Relaxed surfaces of InVO4 (Cmcm)

Miller indices refer to the conventional cell with roughly a = 5.8 Å, b = 8.5 Å, c = 6.6 Å. A slab's termination, or an adsorbate's site, needn't be the most stable one. Unless it was free, the lattice is the bulk crystal's, which may come from another functional.

A (011) slab with H added as an adsorbate (1 H, 6 In, 24 O and 6 V atoms, net moment 1 μB), relaxed in r2SCAN with the first 19 atoms held:
37
Lattice="5.7449 0 0 0 10.8073 0 0 0 22.1601" pbc="T T F"
O 2.872 3.142 5.987
O 2.872 8.258 6.001
O 1.484 5.675 6.144
O 4.261 5.675 6.144
V 2.872 4.813 6.606
In 2.872 1.551 7.178
In 0 6.604 7.245
V 2.872 8.68 7.521
O 2.872 10.415 7.58
O 2.872 4.749 8.288
O 1.366 8.002 8.26
O 4.379 8.002 8.26
O 1.458 2.199 8.62
O 4.287 2.199 8.62
O 0 5.142 8.784
O 0 10.625 8.81
V 0 1.421 9.237
In 2.872 3.361 9.83
In 0 8.765 9.83
V 0.003 5.287 10.433
O 5.707 1.613 10.887
O 0.002 6.901 10.856
O 1.467 4.507 11.06
O 4.283 4.51 11.051
O 1.361 9.604 11.318
O 4.371 9.612 11.277
O 2.846 1.863 11.352
O 2.872 7.234 11.569
V 2.88 8.858 11.948
In 5.738 0.092 12.315
In 2.882 5.303 12.541
V 2.776 1.818 13.023
O 1.339 1.075 13.527
O 4.124 0.634 13.616
O 2.936 3.357 13.619
O 2.939 9.075 13.556
H 3.657 10.587 13.837

A (011) slab with H added as an adsorbate (1 H, 6 In, 24 O and 6 V atoms, net moment 1 μB), relaxed in r2SCAN with the first 19 atoms held:
37
Lattice="5.7449 0 0 0 10.8073 0 0 0 22.1601" pbc="T T F"
O 2.872 3.142 5.987
O 2.872 8.258 6.001
O 1.484 5.675 6.144
O 4.261 5.675 6.144
V 2.872 4.813 6.606
In 2.872 1.551 7.178
In 0 6.604 7.245
V 2.872 8.68 7.521
O 2.872 10.415 7.58
O 2.872 4.749 8.288
O 1.366 8.002 8.26
O 4.379 8.002 8.26
O 1.458 2.199 8.62
O 4.287 2.199 8.62
O 0 5.142 8.784
O 0 10.625 8.81
V 0 1.421 9.237
In 2.872 3.361 9.83
In 0 8.765 9.83
V 5.744 5.286 10.431
O 0.012 1.611 10.886
O 5.735 6.897 10.859
O 1.462 4.502 11.056
O 4.28 4.503 11.052
O 4.334 9.618 11.249
O 1.319 9.626 11.346
O 2.887 1.863 11.374
O 2.838 7.229 11.439
V 2.849 8.839 11.928
In 5.667 0.07 12.302
In 2.874 5.373 12.489
V 2.944 1.853 13.041
O 2.905 8.934 13.519
O 1.382 0.965 13.631
O 4.329 1.006 13.571
O 2.933 3.399 13.617
H 0.87 1.41 14.318

A (011) slab (6 In, 24 O and 6 V atoms), relaxed in r2SCAN with the first 19 atoms held:
36
Lattice="5.7449 0 0 0 10.8073 0 0 0 22.1601" pbc="T T F"
O 2.872 3.142 5.987
O 2.872 8.258 6.001
O 1.484 5.675 6.144
O 4.261 5.675 6.144
V 2.872 4.813 6.606
In 2.872 1.551 7.178
In 0 6.604 7.245
V 2.872 8.68 7.521
O 2.872 10.415 7.58
O 2.872 4.749 8.288
O 1.366 8.002 8.26
O 4.379 8.002 8.26
O 1.458 2.199 8.62
O 4.287 2.199 8.62
O 0 5.142 8.784
O 0 10.625 8.81
V 0 1.421 9.237
In 2.872 3.361 9.83
In 0 8.765 9.83
V 0 5.299 10.424
O 5.743 1.579 10.876
O 5.744 6.903 10.853
O 1.458 4.52 11.041
O 4.287 4.52 11.041
O 2.871 1.974 11.374
O 1.358 9.526 11.407
O 4.373 9.525 11.393
O 2.867 7.112 12.068
V 2.87 8.846 12.134
In 5.737 0.116 12.415
In 2.872 5.17 12.482
V 2.868 1.91 13.054
O 4.252 1.039 13.516
O 1.478 1.05 13.514
O 2.87 3.582 13.674
O 2.881 9.26 13.656

A (011) slab (6 In, 24 O and 6 V atoms), relaxed in HSE06+D4 with the first 19 atoms held:
36
Lattice="5.7449 0 0 0 10.8073 0 0 0 22.1601" pbc="T T F"
O 2.872 3.142 5.987
O 2.872 8.258 6.001
O 1.484 5.675 6.144
O 4.261 5.675 6.144
V 2.872 4.813 6.606
In 2.872 1.551 7.178
In 0 6.604 7.245
V 2.872 8.68 7.521
O 2.872 10.415 7.58
O 2.872 4.749 8.288
O 1.366 8.002 8.26
O 4.379 8.002 8.26
O 1.458 2.199 8.62
O 4.287 2.199 8.62
O 0 5.142 8.784
O 0 10.625 8.81
V 0 1.421 9.237
In 2.872 3.361 9.83
In 0 8.765 9.83
V 0 5.3 10.405
O 0 6.89 10.822
O 0 1.572 10.858
O 1.453 4.532 11.018
O 4.291 4.532 11.018
O 2.872 1.973 11.353
O 1.367 9.517 11.395
O 4.378 9.517 11.395
O 2.872 7.123 12.091
V 2.872 8.848 12.124
In 0 0.118 12.394
In 2.872 5.177 12.441
V 2.872 1.91 13.019
O 1.492 1.055 13.468
O 4.253 1.055 13.468
O 2.872 3.577 13.613
O 2.872 9.27 13.624

A (011) slab with H added as an adsorbate (1 H, 6 In, 24 O and 6 V atoms, net moment 1 μB), relaxed in HSE06+D4 with the first 19 atoms held:
37
Lattice="5.7449 0 0 0 10.8073 0 0 0 22.1601" pbc="T T F"
O 2.872 3.142 5.987
O 2.872 8.258 6.001
O 1.484 5.675 6.144
O 4.261 5.675 6.144
V 2.872 4.813 6.606
In 2.872 1.551 7.178
In 0 6.604 7.245
V 2.872 8.68 7.521
O 2.872 10.415 7.58
O 2.872 4.749 8.288
O 1.366 8.002 8.26
O 4.379 8.002 8.26
O 1.458 2.199 8.62
O 4.287 2.199 8.62
O 0 5.142 8.784
O 0 10.625 8.81
V 0 1.421 9.237
In 2.872 3.361 9.83
In 0 8.765 9.83
V 0.003 5.286 10.415
O 0.002 6.886 10.827
O 5.709 1.605 10.869
O 1.462 4.515 11.035
O 4.288 4.516 11.029
O 2.848 1.867 11.34
O 1.362 9.6 11.309
O 4.374 9.607 11.267
O 2.873 7.255 11.556
V 2.882 8.863 11.928
In 5.743 0.088 12.293
In 2.882 5.313 12.501
V 2.774 1.821 12.993
O 1.349 1.074 13.486
O 2.939 9.074 13.518
O 4.126 0.643 13.576
O 2.925 3.343 13.584
H 3.671 10.606 13.822
